Relaxed surfaces of Hf6RuGa2 (P-62m)

Miller indices refer to the conventional cell with roughly a = 7.8 Å, c = 3.3 Å. A slab's termination, or an adsorbate's site, needn't be the most stable one. Unless it was free, the lattice is the bulk crystal's, which may come from another functional.

A (11-20) slab (6 Ga, 18 Hf and 3 Ru atoms), relaxed in r2SCAN with the first 9 atoms held:
27
Lattice="3.3148 0 0 0 13.5661 0 0 0 25.9022" pbc="T T F"
Hf 1.657 1.772 11.416
Hf 1.657 11.794 11.416
Ru 0 0 12.439
Ga 1.657 4.522 12.439
Ga 1.657 9.044 12.439
Hf 0 6.783 13.227
Hf 0 2.709 14.004
Hf 0 10.857 14.004
Hf 1.657 0 14.486
Hf 1.657 4.948 7.663
Hf 1.657 8.618 7.663
Ru 0 6.783 8.333
Ga 1.657 2.231 8.629
Ga 1.657 11.335 8.629
Hf 0 0 9.274
Hf 0 4.11 10.104
Hf 0 9.456 10.104
Hf 1.657 6.783 10.487
Hf 1.657 5.007 15.323
Hf 1.657 8.559 15.323
Ga 1.657 2.225 16.352
Ru 0 6.783 16.4
Ga 1.657 11.341 16.352
Hf 0 0 16.983
Hf 0 4.067 17.716
Hf 0 9.499 17.716
Hf 1.657 6.783 18.351

A (10-10) slab (4 Ga, 12 Hf and 2 Ru atoms), relaxed in r2SCAN:
18
Lattice="3.3148 0 0 0 7.8324 0 0 0 27.2013" pbc="T T F"
Hf 0 6.297 7.771
Ga 1.657 4.037 8.099
Hf 1.657 1.22 8.388
Ru 0 7.81 9.933
Hf 0 3.113 10.281
Hf 1.657 5.752 10.359
Hf 1.657 0.919 11.894
Ga 1.657 3.836 12.523
Hf 0 6.175 12.97
Hf 0 2.259 14.231
Ga 1.657 7.753 14.678
Hf 1.657 4.835 15.307
Hf 1.657 1.835 16.843
Hf 0 7.03 16.921
Ru 0 3.893 17.269
Hf 1.657 5.136 18.813
Ga 1.657 0.121 19.103
Hf 0 2.381 19.43

A (11-21) slab (10 Ga, 30 Hf and 5 Ru atoms), relaxed in r2SCAN with the first 13 atoms held:
45
Lattice="8.505 0 0 -2.3145 8.184 0 0 0 26.3856" pbc="T T F"
Ga 6.836 5.29 11.295
Ga 3.23 8.018 11.295
Hf 0.996 1.316 12.617
Ru 2.584 3.416 12.56
Hf 5.316 7.028 13.069
Hf 5.115 3.824 13.164
Hf 2.288 5.962 13.164
Hf 4.024 0.83 13.571
Hf -0.297 4.098 13.571
Ga 6.836 1.542 13.825
Ga -0.377 6.998 13.825
Hf 2.288 3.024 15.148
Ru 3.876 5.124 15.09
Ru 5.986 7.914 7.373
Hf 4.552 6.018 7.642
Hf 2.336 0.273 8.193
Hf -0.373 2.322 8.193
Hf 2.661 3.518 8.254
Hf 5.622 0.613 8.625
Ga 5.526 3.499 8.636
Hf -0.94 5.576 8.625
Ga 1.863 6.27 8.636
Hf 5.877 7.77 9.936
Ru 1.35 1.785 9.998
Hf 4.015 5.308 10.458
Hf 3.844 2.101 10.634
Hf 0.975 4.27 10.634
Hf 6.882 2.362 10.982
Hf 0.4 7.265 10.982
Hf 0.451 0.596 15.651
Hf 6.375 5.571 15.734
Hf 3.626 7.651 15.734
Hf 5.406 2.555 16.081
Hf 0.987 5.898 16.081
Ga 3.273 0.573 16.402
Ga -0.339 3.306 16.402
Hf 3.488 4.611 17.621
Ru 5.111 6.757 17.764
Hf 1.689 2.233 18.117
Hf 7.247 1.115 18.176
Hf -0.899 7.277 18.176
Hf 6.503 4.285 18.49
Hf 2.354 7.424 18.49
Ga 4.469 2.031 18.75
Ga 0.738 4.853 18.75

A (21-30) slab (8 Ga, 24 Hf and 4 Ru atoms), relaxed in r2SCAN with the first 13 atoms held:
36
Lattice="3.3148 0 0 0 20.7226 0 0 0 26.0789" pbc="T T F"
Hf 0 14.211 10.895
Ru 0 7.401 11.404
Ga 1.657 2.96 12.258
Hf 0 10.357 12.427
Hf 1.657 16.349 12.628
Ga 1.657 19.242 13.113
Hf 1.657 12.868 13.297
Hf 1.657 7.788 13.413
Hf 0 0.889 13.459
Hf 0 5.036 13.451
Ru 0 14.802 13.967
Ga 1.657 10.361 14.822
Hf 0 17.758 14.991
Hf 1.657 1.638 7.645
Ga 1.657 4.473 8.081
Hf 1.657 18.761 8.34
Hf 0 6.72 8.452
Ru 0 20.691 8.654
Ga 1.657 16.269 9.8
Hf 0 2.933 9.89
Hf 1.657 8.885 10.005
Ga 1.657 11.864 10.619
Hf 1.657 0.378 10.767
Hf 1.657 5.47 10.782
Hf 0 18.402 10.893
Hf 1.657 3.005 15.302
Ga 1.657 5.996 15.594
Hf 1.657 20.308 15.749
Hf 0 8.283 15.859
Hf 0 12.372 15.859
Hf 1.657 15.104 15.972
Ru 0 1.443 16.824
Ga 1.657 17.857 17.309
Hf 0 4.658 17.384
Hf 0 20.001 18.269
Hf 1.657 2.4 18.536

A (0001) slab (8 Ga, 24 Hf and 4 Ru atoms), relaxed in r2SCAN with the first 18 atoms held:
36
Lattice="7.8324 0 0 -3.9162 6.783 0 0 0 26.6019" pbc="T T F"
Hf 2.047 0 10.815
Hf -1.023 1.772 10.815
Ga 3.916 2.261 10.815
Ga 0 4.522 10.815
Hf 2.893 5.011 10.815
Ru 0 0 12.472
Hf 4.704 0 12.472
Hf 1.564 2.709 12.472
Hf -2.352 4.074 12.472
Hf 2.047 0 14.13
Hf -1.023 1.772 14.13
Ga 3.916 2.261 14.13
Ga 0 4.522 14.13
Hf 2.893 5.011 14.13
Ru 0 0 15.787
Hf 4.704 0 15.787
Hf 1.564 2.709 15.787
Hf -2.352 4.074 15.787
Hf 2.161 0 7.6
Hf -1.081 1.872 7.6
Hf 2.836 4.911 7.6
Ga 3.916 2.261 7.739
Ga 0 4.522 7.739
Ru 0 0 8.958
Hf 4.736 0 9.226
Hf 1.548 2.682 9.226
Hf -2.368 4.101 9.226
Hf 2.055 0 17.406
Hf -1.028 1.78 17.406
Hf 2.889 5.003 17.406
Ga 3.916 2.261 17.581
Ga 0 4.522 17.581
Hf 4.872 0 18.929
Hf 1.48 2.564 18.929
Hf -2.436 4.219 18.929
Ru 0 0 18.965

A (10-11) slab (8 Ga, 24 Hf and 4 Ru atoms), relaxed in r2SCAN with the first 14 atoms held:
36
Lattice="7.8324 0 0 3.9162 7.5497 0 0 0 26.4343" pbc="T T F"
Hf 9.396 3.889 11.077
Hf 10.725 6.685 11.556
Ga 7.832 6.246 11.771
Hf 4.704 1.455 12.267
Ru 7.832 1.455 12.267
Ga 3.916 4.215 12.763
Hf 6.809 3.776 12.978
Hf 5.48 6.571 13.456
Hf 2.047 2.183 13.756
Hf 9.396 5.345 14.056
Hf 6.809 0.591 14.534
Ga 3.916 0.152 14.749
Hf 4.704 2.911 15.245
Ru 7.832 2.911 15.245
Hf 5.517 3.597 7.83
Hf 5.796 6.606 7.905
Hf 1.427 2.364 8.312
Hf 2.981 5.215 8.581
Ga 7.877 4.812 8.734
Ru 7.787 0.049 9.112
Hf 4.701 0.001 9.368
Ga 3.834 2.696 9.767
Hf 6.792 2.342 10.067
Hf 5.453 5.06 10.433
Hf 1.994 0.684 10.732
Ga 3.911 5.656 15.759
Hf 6.836 5.203 15.984
Hf 1.595 0.478 16.295
Hf 1.989 3.685 16.712
Hf 9.285 6.801 17.011
Hf 6.807 2.023 17.462
Ga 3.916 1.658 17.689
Hf 4.869 4.327 18.126
Ru 7.517 4.643 18.377
Ga 3.835 6.868 18.371
Hf 6.666 6.84 18.77

A (20-21) slab (10 Ga, 30 Hf and 5 Ru atoms), relaxed in r2SCAN with the first 16 atoms held:
45
Lattice="7.8324 0 0 3.9162 9.4848 0 0 0 26.1446" pbc="T T F"
Hf 6.809 4.743 11.002
Hf 4.704 2.317 11.056
Ru 7.832 2.317 11.056
Hf 10.725 9.376 11.109
Hf 9.396 6.571 11.533
Ga 7.832 9.026 11.451
Hf 2.047 3.475 12.241
Hf 1.564 0.38 12.949
Ga 3.916 7.409 13.031
Hf 4.704 4.634 13.426
Ru 7.832 4.634 13.426
Hf 6.809 7.06 13.373
Hf 6.809 2.208 13.48
Ga 3.916 1.859 13.822
Hf 9.396 8.888 13.903
Hf 9.879 5.792 14.612
Hf 5.785 8.288 7.694
Ga 3.853 2.95 8.386
Hf 5.437 5.312 8.409
Hf 6.707 2.485 8.723
Ru 11.603 9.473 8.68
Hf 4.701 0.074 8.829
Hf 2.969 7.106 8.771
Ga 7.86 6.74 8.996
Hf 9.386 4.31 9.321
Hf 1.995 1.151 9.806
Hf 5.493 7.505 10.549
Ga 3.9 5.114 10.72
Hf 1.592 2.701 15.305
Ga 7.816 0.27 15.443
Hf 4.68 6.979 15.763
Ru 7.881 6.971 15.807
Hf 6.838 9.383 15.796
Hf 6.816 4.529 15.864
Ga 3.917 4.182 16.126
Hf 5.459 1.765 16.341
Hf 9.843 8.105 16.994
Hf 9.419 5.01 17.54
Ga 7.859 2.518 17.768
Hf 2.891 2.255 18.038
Hf 6.688 6.803 18.081
Hf 4.843 9.273 18.084
Ru 7.508 9.352 18.238
Hf 5.435 3.998 18.444
Ga 3.878 6.372 18.485
